Relaxed structures: P-421m BaS3(001) on Fm-3m RbBr(100)

1 cell of BaS3(001) on 2 of RbBr(100), with [100] along [001]; the film is strained by −0.2% and −0.2% in the plane and +0.3% along its normal. The learned potential PET-MAD placed the film on the substrate, for up to three pairs of terminations. DFT then relaxed up to 6 Å on each side of the interface, with the rest of the substrate held and the rest of the film rigid, and the same atoms of each slab alone.

The interface (10 Ba, 12 Br, 12 Rb and 30 S atoms), relaxed in r2SCAN+rVV10:
64
Lattice="4.8483 4.8483 0 -4.8483 4.8483 0 0 0 56" pbc="T T F"
Rb -2.424 2.425 7.499
Rb 2.424 2.424 7.499
Br -0.001 4.847 7.498
Br 4.847 4.847 7.498
Br 2.419 2.424 10.921
Rb -4.837 4.857 10.913
Rb 0.011 4.857 10.913
Br 2.419 7.272 10.921
Br 0 0 14.353
Rb -2.424 2.424 14.353
Rb 2.424 2.424 14.353
Br 0 4.848 14.353
Rb 0 0 17.781
Br -2.424 2.424 17.781
Br 2.424 2.424 17.781
Rb 0 4.848 17.781
Rb -2.376 2.441 21.245
Br -4.827 4.838 21.21
Br 0.023 4.891 21.212
Rb 2.42 2.439 21.26
Rb 0.036 4.952 24.616
Rb 0.035 9.645 24.613
Br -2.3 2.451 24.708
Br 2.374 2.45 24.756
S 0.171 5.606 27.969
S 0.172 9.063 27.969
S 0.167 7.334 29.122
Ba -2.255 4.918 29.775
Ba 2.594 4.913 29.774
S 0.176 2.491 30.651
S -1.581 2.49 31.751
S 1.929 2.492 31.756
S 0.175 5.588 32.037
S 0.172 9.089 32.035
S 0.174 7.339 33.157
Ba -2.251 4.915 33.993
Ba 2.599 4.915 33.995
S 0.177 2.49 34.862
S -1.566 2.511 35.983
S 1.92 2.475 35.984
S 0.155 5.596 36.177
S 0.192 9.083 36.177
S 0.177 7.339 37.296
Ba -2.251 4.915 38.169
Ba 2.599 4.915 38.17
S 0.177 2.49 39.038
S -1.566 2.511 40.159
S 1.92 2.475 40.16
S 0.155 5.596 40.353
S 0.192 9.083 40.353
S 0.177 7.339 41.472
Ba -2.251 4.915 42.345
Ba 2.599 4.915 42.346
S 0.177 2.49 43.21
S -1.58 2.491 44.324
S 1.933 2.494 44.326
S 0.178 5.586 44.587
S 0.172 9.091 44.58
S 0.179 7.341 45.686
Ba -2.247 4.918 46.556
Ba 2.602 4.923 46.564
S 0.176 2.493 47.251
S -1.533 2.504 48.424
S 1.891 2.493 48.419

The strained slab of P-421m BaS3(001) alone (10 Ba and 30 S atoms), relaxed in r2SCAN+rVV10:
40
Lattice="4.8483 4.8483 0 -4.8483 4.8483 0 0 0 33.6" pbc="T T F"
S 0.182 5.627 6.574
S 0.183 9.053 6.577
S 0.18 7.339 7.757
Ba -2.241 4.92 8.4
Ba 2.606 4.92 8.399
S 0.182 2.496 9.286
S -1.572 2.494 10.388
S 1.938 2.496 10.386
S 0.184 5.592 10.669
S 0.181 9.093 10.666
S 0.181 7.343 11.788
Ba -2.243 4.919 12.625
Ba 2.607 4.919 12.627
S 0.185 2.494 13.495
S -1.558 2.515 14.615
S 1.928 2.479 14.617
S 0.163 5.6 14.809
S 0.201 9.087 14.81
S 0.185 7.343 15.929
Ba -2.243 4.919 16.801
Ba 2.607 4.919 16.803
S 0.185 2.494 17.671
S -1.558 2.515 18.791
S 1.928 2.479 18.793
S 0.163 5.6 18.985
S 0.201 9.087 18.986
S 0.185 7.343 20.105
Ba -2.243 4.919 20.977
Ba 2.607 4.919 20.979
S 0.186 2.494 21.843
S -1.571 2.495 22.956
S 1.941 2.498 22.959
S 0.187 5.59 23.22
S 0.18 9.095 23.213
S 0.187 7.345 24.318
Ba -2.239 4.922 25.188
Ba 2.61 4.927 25.197
S 0.185 2.497 25.884
S -1.525 2.508 27.057
S 1.899 2.497 27.052
